Relaxed surfaces of CsNaLi6Si8O20 (P-1)

Miller indices refer to the conventional cell with roughly a = 10.4 Å, b = 10.4 Å, c = 10.6 Å, alpha = 98.1°, beta = 98.1°, gamma = 121.3°. A slab's termination, or an adsorbate's site, needn't be the most stable one. Unless it was free, the lattice is the bulk crystal's, which may come from another functional.

A (001) slab (4 Cs, 24 Li, 4 Na, 80 O and 32 Si atoms), relaxed in r2SCAN+rVV10:
144
Lattice="10.2373 0 0 5.1044 9.1154 0 0 0 36.6712" pbc="T T F"
Cs 5.108 4.648 8.226
Na 12.836 9.098 9.4
O 10.16 0.026 9.925
O 5.348 0.151 9.902
O 7.811 4.644 9.902
O 12.797 4.603 9.905
O 6.426 6.852 9.941
O 9.007 7.014 9.95
O 8.732 2.118 10.047
O 3.705 2.26 9.959
O 11.342 2.414 10.011
O 6.241 2.584 10
O 3.875 6.85 9.963
O 11.615 7.008 9.973
Si 10.149 1.516 10.647
Si 5.055 1.614 10.614
Si 2.452 3.108 10.608
Si 7.632 3.19 10.645
Si 12.802 6.08 10.617
Si 7.775 6.152 10.578
Si 5.168 7.651 10.608
Si 10.292 7.766 10.594
O 10.178 1.437 12.225
O 5.083 1.518 12.186
O 2.514 3.18 12.186
O 7.641 3.276 12.218
O 12.815 6.013 12.19
O 7.767 6.096 12.156
O 5.17 7.714 12.18
O 10.304 7.838 12.17
Li 8.733 4.717 13.243
Li 6.198 6.537 13.236
Li 8.719 7.325 13.231
Li 0.979 0.052 13.279
Li 6.163 0.108 13.273
Li 3.512 1.965 13.265
Li 8.66 2.08 13.286
Li 6.091 2.692 13.285
Li 11.214 2.665 13.263
Li 3.54 4.551 13.254
Li 11.292 6.634 13.255
Li 13.873 7.177 13.251
O 9.701 3.317 14.295
O 4.633 5.922 14.295
O 9.735 6.177 14.317
O 7.12 7.787 14.326
O 12.377 7.804 14.311
O 1.969 1.479 14.37
O 7.117 1.512 14.354
O 4.522 3.091 14.38
Si 1.926 1.547 15.945
Si 7.199 1.57 15.93
Si 4.557 2.999 15.948
Si 9.694 3.281 15.873
Si 4.642 5.991 15.868
Si 9.756 6.277 15.889
Si 7.126 7.72 15.9
Si 12.396 7.741 15.887
O 10.963 2.484 16.533
O 8.37 2.551 16.5
O 5.94 6.756 16.524
O 13.652 6.874 16.52
O 11.072 7.02 16.518
O 8.501 7.114 16.536
O 1.727 0.057 16.633
O 7.456 0.094 16.612
O 3.29 2.188 16.633
O 5.815 2.168 16.618
O 4.582 4.516 16.604
O 9.716 4.774 16.566
Na 14.934 8.422 18.123
Cs 12.235 4.718 18.316
Cs 7.225 4.694 18.355
Na 4.525 0.99 18.548
O 2.391 0.239 20.039
O 5.932 7.224 20.039
O 6.899 0.202 20.059
O 10.958 2.298 20.135
O 3.282 2.656 20.148
O 9.744 4.638 20.105
O 4.64 4.896 20.067
O 8.497 6.928 20.138
O 13.644 7.244 20.053
O 8.388 2.392 20.154
O 5.808 2.538 20.151
O 11.09 6.861 20.171
Si 4.666 6.413 20.723
Si 12.261 7.842 20.741
Si 7.297 7.865 20.726
Si 2.096 1.692 20.771
Si 7.064 1.671 20.784
Si 9.703 3.135 20.782
Si 4.58 3.421 20.804
Si 9.766 6.131 20.798
O 2.103 1.625 22.345
O 4.701 6.321 22.291
O 7.254 7.933 22.301
O 12.343 7.9 22.317
O 7.082 1.608 22.36
O 9.725 3.235 22.355
O 4.589 3.49 22.376
O 9.758 6.095 22.376
Li 3.139 0.244 23.392
Li 8.193 0.189 23.399
Li 10.741 2.087 23.44
Li 5.587 2.235 23.42
Li 8.168 2.778 23.416
Li 3.024 2.875 23.435
Li 10.726 4.695 23.428
Li 5.683 4.86 23.418
Li 8.246 6.747 23.409
Li 13.369 6.72 23.386
Li 10.8 7.332 23.385
Li 5.711 7.447 23.406
O 9.282 7.975 24.446
O 9.156 1.574 24.501
O 4.052 1.698 24.491
O 11.692 3.316 24.516
O 6.645 3.399 24.481
O 11.819 6.136 24.453
O 6.708 6.232 24.485
O 14.377 7.894 24.486
Si 11.828 6.222 26.026
Si 9.311 7.896 26.024
Si 9.168 1.646 26.077
Si 4.054 1.761 26.063
Si 6.657 3.332 26.054
Si 11.684 3.26 26.093
Si 6.771 6.304 26.064
Si 14.404 7.798 26.057
O 10.727 7.294 26.624
O 4.196 0.27 26.746
O 7.845 2.404 26.698
O 10.453 2.398 26.722
O 2.796 2.56 26.73
O 5.347 2.562 26.708
O 13.219 6.828 26.671
O 8.118 6.998 26.66
O 5.518 7.152 26.712
O 9.008 0.145 26.769
O 6.663 4.809 26.766
O 11.649 4.768 26.769
Na 6.624 0.314 27.272
Cs 4.114 4.764 28.445

A (001) slab (4 Cs, 24 Li, 4 Na, 80 O and 32 Si atoms), relaxed in r2SCAN+rVV10:
144
Lattice="10.2373 0 0 5.1044 9.1154 0 0 0 37.1231" pbc="T T F"
Cs 10.23 4.619 8.477
Na 2.569 0.006 9.626
O 5.204 0.049 10.112
O 2.672 4.569 10.132
O 7.705 4.685 10.139
O 0.087 0.13 10.157
O 3.647 2.059 10.244
O 8.832 2.345 10.227
O 6.232 2.509 10.233
O 11.387 2.473 10.228
O 11.532 6.774 10.179
O 3.876 6.921 10.205
O 8.982 6.969 10.168
O 6.481 7.065 10.207
Si 5.094 1.525 10.845
Si 12.873 6.068 10.826
Si 7.699 6.167 10.835
Si 5.119 7.742 10.841
Si 10.33 7.68 10.816
Si 10.137 1.603 10.869
Si 2.533 3.106 10.86
Si 7.57 3.198 10.855
O 5.112 1.435 12.422
O 10.173 1.522 12.443
O 2.563 3.175 12.434
O 7.607 3.285 12.433
O 12.853 5.995 12.404
O 7.73 6.115 12.408
O 5.136 7.796 12.42
O 10.33 7.759 12.388
Li 0.947 0.095 13.523
Li 6.205 0.068 13.483
Li 3.541 1.945 13.507
Li 8.652 2.109 13.503
Li 6.097 2.655 13.5
Li 11.226 2.706 13.505
Li 3.589 4.561 13.475
Li 8.693 4.718 13.487
Li 6.167 6.593 13.468
Li 11.314 6.585 13.486
Li 13.864 7.186 13.468
Li 8.726 7.324 13.476
O 9.692 3.334 14.53
O 4.641 5.937 14.521
O 12.372 7.783 14.543
O 1.967 1.496 14.597
O 7.14 1.499 14.582
O 4.549 3.087 14.601
O 9.728 6.176 14.555
O 7.119 7.814 14.557
Si 9.693 3.291 16.108
Si 4.649 5.995 16.094
Si 9.749 6.283 16.127
Si 7.124 7.739 16.132
Si 12.395 7.73 16.12
Si 1.931 1.563 16.173
Si 7.214 1.56 16.157
Si 4.576 2.998 16.169
O 8.381 2.542 16.736
O 7.469 0.084 16.841
O 5.828 2.158 16.842
O 10.975 2.51 16.76
O 4.605 4.515 16.822
O 9.702 4.782 16.807
O 5.937 6.775 16.753
O 13.646 6.857 16.751
O 11.067 7.022 16.756
O 8.497 7.129 16.768
O 1.725 0.076 16.863
O 3.303 2.196 16.852
Na 14.912 8.428 18.351
Cs 12.242 4.715 18.542
Cs 7.218 4.697 18.581
Na 4.547 0.984 18.772
O 2.393 0.22 20.26
O 6.886 0.212 20.282
O 9.758 4.63 20.316
O 4.617 4.897 20.301
O 5.92 7.216 20.271
O 13.632 7.254 20.281
O 10.963 2.283 20.355
O 8.393 2.39 20.367
O 3.286 2.637 20.37
O 5.814 2.555 20.372
O 8.485 6.902 20.364
O 11.079 6.87 20.387
Si 7.292 7.849 20.95
Si 2.099 1.673 20.991
Si 7.065 1.682 21.003
Si 9.711 3.129 20.996
Si 4.574 3.417 21.029
Si 9.767 6.121 21.015
Si 4.646 6.414 20.954
Si 12.246 7.852 20.966
O 4.673 6.325 22.522
O 7.256 7.916 22.526
O 12.319 7.913 22.541
O 2.104 1.598 22.566
O 7.087 1.629 22.58
O 9.732 3.236 22.568
O 4.582 3.475 22.602
O 9.768 6.078 22.593
Li 3.171 0.201 23.6
Li 8.15 0.228 23.64
Li 10.734 2.088 23.647
Li 8.145 2.827 23.637
Li 10.767 4.694 23.636
Li 5.634 4.851 23.649
Li 8.233 6.706 23.618
Li 13.363 6.757 23.623
Li 10.808 7.303 23.62
Li 5.682 7.467 23.616
Li 5.596 2.226 23.655
Li 3.055 2.819 23.655
O 4.086 1.616 24.703
O 9.13 1.653 24.736
O 11.73 3.297 24.715
O 6.606 3.417 24.719
O 11.853 6.127 24.69
O 6.659 6.237 24.689
O 9.287 7.89 24.68
O 14.348 7.976 24.701
Si 4.103 1.67 26.282
Si 9.13 1.732 26.307
Si 11.761 3.245 26.288
Si 6.587 3.344 26.297
Si 11.89 6.214 26.268
Si 6.689 6.306 26.263
Si 9.323 7.809 26.254
Si 14.366 7.887 26.278
O 2.741 2.347 26.916
O 5.347 2.491 26.918
O 7.928 2.638 26.944
O 8.073 6.939 26.895
O 13.228 6.903 26.89
O 10.628 7.067 26.896
O 5.576 7.353 26.879
O 4.031 0.166 26.966
O 9.151 0.247 27.012
O 10.477 2.443 26.955
O 11.754 4.727 26.984
O 6.55 4.843 26.991
Na 1.549 0.29 27.497
Cs 9.23 4.793 28.646
